Relaxed structures: I4/mcm W5Si3(101) on I4/mcm Mo5Si3(101)

1 cell of W5Si3(101) on 1 of Mo5Si3(101), with [11-1] along [1-1-1]; the film is strained by +0.4% and +0.2% in the plane and −0.1% along its normal. The learned potential PET-MAD placed the film on the substrate, for up to three pairs of terminations. DFT then relaxed up to 6 Å on each side of the interface, with the rest of the substrate held and the rest of the film rigid, and the same atoms of each slab alone.

The interface (30 Mo, 36 Si and 30 W atoms), relaxed in r2SCAN+rVV10:
96
Lattice="7.2378 0 0 0.8266 7.1904 0 0 0 38.4" pbc="T T F"
Mo 5.937 2.335 6.588
Mo 3.893 6.493 7.115
Si 1.044 2.914 7.208
Si 4.407 4.053 7.415
Mo 0.631 0.463 7.533
Mo 6.782 4.979 7.61
Si 5.298 0.2 7.76
Mo 3.266 1.764 7.86
Mo 2.178 4.838 8.388
Mo 6.07 2.445 9.025
Si 3.087 7.01 9.486
Mo 5.104 5.493 9.626
Mo 7.76 6.93 9.719
Si 3.736 3.326 9.768
Mo 1.385 2.185 9.905
Si 7.346 4.36 10.142
Mo 4.258 0.912 10.551
Mo 2.355 4.995 11.189
Si 6.511 1.505 11.608
Mo 5.234 3.676 11.825
Si 2.893 2.58 11.939
Mo 6.925 6.175 11.939
Mo 1.537 0.379 12.053
Si 4.367 6.053 12.3
Mo 0.552 3.382 12.695
Mo 4.408 1.04 13.364
Si 1.433 5.561 13.733
Mo 3.414 4.042 14.021
Si 2.07 1.843 14.117
Mo 6.115 5.442 14.116
Mo 6.967 0.747 14.227
Si 5.692 2.91 14.457
Mo 3.431 6.61 14.843
Mo 0.711 3.516 15.563
Si 4.867 0.043 15.926
Mo 3.585 2.187 16.187
Si 1.25 1.099 16.287
Mo 5.281 4.708 16.275
Mo 0.725 6.084 16.399
Si 2.722 4.571 16.646
Mo 6.146 1.903 17.031
Mo 3.568 6.747 17.732
Si 7.013 4.082 18.093
Mo 1.762 2.567 18.378
Mo 4.466 3.965 18.442
Si 0.412 0.369 18.459
Mo 6.147 6.463 18.584
Si 4.032 1.431 18.802
W 1.777 5.141 19.223
W 6.287 2.032 19.923
Si 4.048 5.754 20.259
W 1.929 0.713 20.556
W 3.633 3.233 20.626
Si 7.651 6.809 20.642
W 6.304 4.605 20.761
Si 1.063 3.096 21.001
W 4.481 0.432 21.383
W 1.923 5.272 22.097
Si 5.35 2.6 22.476
W 7.342 1.079 22.721
W 2.791 2.48 22.819
Si 6.812 6.076 22.826
W 4.477 4.985 22.937
Si 3.196 7.137 23.208
W 7.349 3.661 23.566
W 4.629 0.554 24.276
Si 2.362 4.271 24.666
W 1.079 6.42 24.898
W 1.952 1.74 25.015
Si 5.983 5.337 25.014
W 4.621 3.144 25.129
Si 6.621 1.621 25.374
W 3.651 6.137 25.78
W 7.477 3.787 26.438
Si 3.681 1.111 26.844
W 6.511 6.776 27.114
W 1.107 0.988 27.198
Si 5.137 4.582 27.187
W 2.805 3.479 27.314
Si 1.54 5.633 27.557
W 5.7 2.178 27.976
W 3.788 6.25 28.634
Si 0.709 2.808 29.013
W 6.65 4.926 29.209
W 0.296 0.185 29.395
Si 4.265 3.814 29.359
W 2.932 1.65 29.464
Si 4.951 0.156 29.774
W 1.99 4.672 30.232
W 5.857 2.376 30.711
W 4.995 5.244 31.212
Si 2.94 6.815 31.281
W 1.178 1.989 31.438
W 7.452 6.685 31.543
Si 3.517 3.062 31.663
Si 7.233 4.202 31.848

The strained slab of I4/mcm W5Si3(101) alone (18 Si and 30 W atoms), relaxed in r2SCAN+rVV10:
48
Lattice="7.2378 0 0 0.8266 7.1904 0 0 0 25.6" pbc="T T F"
W 1.886 5.214 6.672
W 6.17 2.034 7.249
Si 4.241 5.743 7.22
Si 7.441 6.799 7.385
Si 1.23 2.981 7.525
W 3.775 3.294 7.568
W 1.798 0.552 7.75
W 6.419 4.518 7.945
W 4.463 0.411 8.503
W 1.898 5.153 9.154
Si 5.324 2.58 9.577
W 7.331 1.03 9.76
W 2.738 2.497 9.765
Si 6.809 6.059 9.87
W 4.48 4.933 10.037
Si 3.192 7.11 10.23
W 7.339 3.599 10.658
W 4.585 0.536 11.361
Si 2.346 4.228 11.711
W 1.073 6.389 11.956
W 1.933 1.71 12.063
Si 5.964 5.307 12.062
W 4.602 3.113 12.177
Si 6.602 1.59 12.422
W 3.631 6.107 12.828
W 7.457 3.757 13.486
Si 3.661 1.081 13.892
W 1.087 0.957 14.246
Si 5.118 4.551 14.235
W 6.491 6.745 14.162
W 2.786 3.449 14.362
Si 1.521 5.602 14.604
W 5.681 2.147 15.024
W 3.769 6.22 15.682
Si 0.69 2.777 16.061
W 6.631 4.895 16.257
W 0.277 0.155 16.443
Si 4.245 3.784 16.407
W 2.913 1.62 16.511
Si 4.932 0.126 16.822
W 1.97 4.642 17.28
W 5.838 2.345 17.759
W 4.976 5.213 18.26
Si 2.921 6.784 18.329
W 1.159 1.958 18.485
W 7.433 6.654 18.591
Si 3.498 3.031 18.711
Si 7.214 4.171 18.896

The interface (30 Mo, 36 Si and 30 W atoms), relaxed in r2SCAN+rVV10:
96
Lattice="7.2378 0 0 0.8266 7.1904 0 0 0 38.4" pbc="T T F"
Mo 3.924 6.407 6.83
Si 0.824 2.881 7.035
Si 4.524 3.94 7.06
Mo 0.645 0.376 7.192
Mo 6.766 5.128 7.283
Si 5.258 0.384 7.419
Mo 3.126 1.823 7.572
Mo 2.204 4.797 7.996
Mo 6.033 2.496 8.596
Si 3.06 7.007 9.151
Mo 5.086 5.521 9.273
Si 3.746 3.345 9.427
Mo 7.744 6.927 9.354
Mo 1.382 2.195 9.579
Si 7.331 4.357 9.764
Mo 4.254 0.913 10.184
Mo 2.345 4.998 10.813
Si 6.513 1.524 11.215
Mo 5.246 3.683 11.465
Si 2.905 2.59 11.601
Mo 6.924 6.182 11.58
Mo 1.537 0.379 11.692
Si 4.367 6.053 11.939
Mo 0.552 3.382 12.333
Mo 4.408 1.04 13.003
Si 1.419 5.56 13.398
Mo 3.414 4.049 13.668
Si 2.068 1.846 13.762
Mo 6.103 5.446 13.752
Mo 6.959 0.759 13.867
Si 5.69 2.918 14.093
Mo 3.425 6.614 14.486
Mo 0.708 3.521 15.205
Si 4.86 0.044 15.567
Mo 3.584 2.195 15.829
Si 1.245 1.104 15.93
Mo 5.279 4.706 15.922
Mo 0.717 6.098 16.034
Si 2.715 4.581 16.288
Mo 6.137 1.907 16.673
Mo 3.572 6.755 17.376
Si 7.013 4.089 17.742
Mo 1.757 2.56 18.018
Si 0.407 0.368 18.101
Mo 4.461 3.968 18.084
Mo 6.134 6.472 18.219
Si 4.027 1.438 18.451
Mo 1.766 5.149 18.859
W 6.281 2.038 19.562
Si 4.029 5.762 19.9
W 1.915 0.723 20.202
W 3.625 3.24 20.272
Si 7.644 6.806 20.279
W 6.29 4.611 20.405
Si 1.056 3.108 20.638
W 4.477 0.437 21.024
W 1.914 5.277 21.744
Si 5.342 2.606 22.115
W 7.334 1.083 22.361
W 2.782 2.491 22.465
Si 6.805 6.082 22.468
W 4.467 4.992 22.581
Si 3.193 7.146 22.835
W 7.345 3.666 23.205
W 4.619 0.555 23.923
Si 2.356 4.269 24.321
W 1.079 6.421 24.542
Si 5.975 5.332 24.648
W 1.938 1.735 24.659
W 4.625 3.14 24.749
Si 6.617 1.621 25.018
W 3.647 6.137 25.423
W 7.473 3.787 26.081
Si 3.677 1.111 26.487
W 6.504 6.778 26.733
Si 5.129 4.581 26.824
W 1.109 0.974 26.858
W 2.792 3.473 26.959
Si 1.51 5.631 27.24
W 5.684 2.174 27.611
W 3.762 6.243 28.244
Si 0.692 2.8 28.646
W 6.645 4.953 28.849
Si 4.27 3.821 28.988
W 0.279 0.236 29.095
Si 4.951 0.16 29.243
W 2.938 1.651 29.158
W 1.971 4.654 29.849
W 5.787 2.369 30.424
W 4.856 5.341 30.844
W 1.239 2.01 31.115
Si 2.709 6.747 31.094
W 7.249 6.807 31.276
Si 3.48 3.232 31.437
Si 7.177 4.262 31.416
W 4.074 0.756 31.612

The strained slab of I4/mcm W5Si3(101) alone (18 Si and 30 W atoms), relaxed in r2SCAN+rVV10:
48
Lattice="7.2378 0 0 0.8266 7.1904 0 0 0 25.6" pbc="T T F"
W 6.305 1.99 6.99
Si 1.238 3.296 7.059
Si 3.894 5.698 7.12
Si 7.623 6.716 7.083
W 3.813 3.154 7.212
W 1.761 0.834 7.429
W 6.264 4.612 7.639
W 4.503 0.385 8.075
W 1.832 5.213 8.738
Si 5.295 2.591 9.236
W 7.297 1.058 9.441
W 2.691 2.52 9.363
Si 6.816 6.087 9.535
W 4.45 4.962 9.683
Si 3.171 7.123 9.838
W 7.34 3.604 10.311
W 4.576 0.547 10.963
Si 2.35 4.263 11.296
W 1.077 6.378 11.624
W 1.935 1.724 11.667
Si 5.963 5.31 11.699
W 4.563 3.1 11.823
Si 6.595 1.6 12.064
W 3.625 6.117 12.47
W 7.451 3.767 13.128
Si 3.655 1.09 13.534
W 6.482 6.758 13.78
W 1.087 0.954 13.904
Si 5.107 4.56 13.871
W 2.77 3.452 14.006
Si 1.489 5.61 14.287
W 5.662 2.153 14.658
W 3.74 6.223 15.291
Si 0.67 2.779 15.693
W 6.623 4.933 15.896
Si 4.248 3.8 16.035
W 0.257 0.215 16.142
W 2.916 1.63 16.205
Si 4.929 0.14 16.29
W 1.949 4.633 16.895
W 5.765 2.348 17.471
W 4.834 5.321 17.891
Si 2.687 6.726 18.14
W 1.217 1.99 18.161
W 7.227 6.786 18.323
Si 3.458 3.211 18.484
Si 7.155 4.242 18.463
W 4.053 0.735 18.659

The interface (30 Mo, 36 Si and 30 W atoms), relaxed in r2SCAN+rVV10:
96
Lattice="7.2378 0 0 0.8266 7.1904 0 0 0 38.4" pbc="T T F"
Si 0.787 2.928 6.63
Si 4.502 4.052 6.762
Mo 0.52 0.455 6.866
Mo 6.793 5.144 6.931
Si 5.087 0.335 7.154
Mo 3.052 1.905 7.16
Mo 2.185 4.788 7.675
Mo 6.024 2.475 8.203
Si 3.071 6.999 8.608
Mo 5.095 5.503 8.907
Si 3.754 3.337 9.029
Mo 7.739 6.963 8.989
Mo 1.381 2.209 9.174
Si 7.333 4.35 9.358
Mo 4.235 0.894 9.749
Mo 2.342 4.992 10.411
Si 6.492 1.523 10.838
Mo 5.24 3.68 11.066
Si 2.902 2.582 11.196
Mo 6.922 6.175 11.186
Mo 1.53 0.371 11.278
Si 4.367 6.053 11.537
Mo 0.552 3.382 11.932
Mo 4.408 1.04 12.602
Si 1.419 5.56 12.996
Mo 3.423 4.043 13.243
Si 2.067 1.843 13.357
Mo 6.099 5.438 13.357
Mo 6.963 0.76 13.47
Si 5.689 2.915 13.7
Mo 3.42 6.617 14.088
Mo 0.707 3.526 14.804
Si 4.859 0.047 15.158
Mo 3.578 2.198 15.43
Si 1.245 1.106 15.533
Mo 5.276 4.71 15.53
Mo 0.718 6.098 15.636
Si 2.715 4.584 15.882
Mo 6.133 1.914 16.258
Mo 3.574 6.761 16.98
Si 7.013 4.083 17.347
Mo 1.761 2.557 17.623
Si 0.399 0.374 17.702
Mo 4.457 3.973 17.684
Mo 6.129 6.471 17.823
Si 4.037 1.445 18.054
Mo 1.767 5.149 18.455
Mo 6.279 2.036 19.163
Si 4.024 5.758 19.505
W 1.92 0.718 19.794
W 3.62 3.239 19.871
Si 7.643 6.814 19.88
W 6.285 4.622 20.003
Si 1.047 3.101 20.236
W 4.469 0.428 20.639
W 1.907 5.271 21.339
Si 5.345 2.603 21.704
W 7.337 1.082 21.965
W 2.785 2.486 22.062
Si 6.806 6.079 22.069
W 4.469 4.989 22.181
Si 3.19 7.137 22.432
W 7.348 3.661 22.805
W 4.615 0.552 23.522
Si 2.358 4.263 23.919
W 1.078 6.42 24.139
W 1.934 1.729 24.247
Si 5.975 5.324 24.253
W 4.629 3.131 24.351
Si 6.605 1.602 24.638
W 3.646 6.128 25.02
W 7.472 3.778 25.678
Si 3.676 1.102 26.083
W 6.503 6.769 26.33
W 1.107 0.984 26.444
Si 5.139 4.576 26.445
W 2.804 3.473 26.559
Si 1.52 5.649 26.779
W 5.679 2.167 27.191
W 3.765 6.244 27.837
Si 0.677 2.786 28.25
W 6.64 4.949 28.464
Si 4.294 3.822 28.61
W 0.261 0.215 28.675
W 2.917 1.668 28.773
Si 4.933 0.127 28.908
W 1.97 4.685 29.348
W 5.835 2.295 29.996
W 4.754 5.367 30.516
Si 2.741 6.947 30.618
W 1.238 2.197 30.777
W 7.392 6.63 30.899
Si 3.633 3.094 31.051
W 4.183 0.652 31.288
Si 6.9 4.178 31.315
W 2.027 4.803 31.805

The strained slab of I4/mcm W5Si3(101) alone (18 Si and 30 W atoms), relaxed in r2SCAN+rVV10:
48
Lattice="7.2378 0 0 0.8266 7.1904 0 0 0 25.6" pbc="T T F"
Si 3.798 5.707 6.687
W 3.739 3.201 6.934
Si 7.598 6.907 6.864
W 1.862 0.751 7.116
Si 0.863 3.095 7.2
W 6.082 4.694 7.319
W 4.414 0.331 7.812
W 1.826 5.231 8.394
Si 5.307 2.538 8.682
W 7.302 1.079 9.098
W 2.71 2.529 9.068
Si 6.819 6.115 9.174
W 4.438 4.95 9.319
Si 3.154 7.101 9.538
W 7.26 3.626 9.857
W 4.555 0.525 10.631
Si 2.302 4.252 10.989
W 1.064 6.383 11.246
W 1.92 1.732 11.329
W 4.576 3.107 11.43
Si 5.952 5.302 11.35
Si 6.584 1.589 11.706
W 3.62 6.114 12.113
W 7.447 3.763 12.771
Si 3.651 1.087 13.176
W 6.478 6.755 13.423
W 1.081 0.969 13.537
Si 5.114 4.561 13.538
W 2.779 3.459 13.652
Si 1.494 5.635 13.872
W 5.654 2.152 14.285
W 3.739 6.23 14.93
Si 0.651 2.771 15.343
W 6.614 4.934 15.557
Si 4.268 3.808 15.703
W 0.235 0.201 15.768
W 2.892 1.653 15.867
Si 4.908 0.113 16.001
W 1.944 4.67 16.441
W 5.809 2.281 17.089
W 4.729 5.352 17.609
Si 2.716 6.933 17.711
W 1.212 2.183 17.87
W 7.367 6.616 17.992
Si 3.607 3.08 18.144
W 4.157 0.638 18.381
Si 6.874 4.163 18.408
W 2.002 4.789 18.898
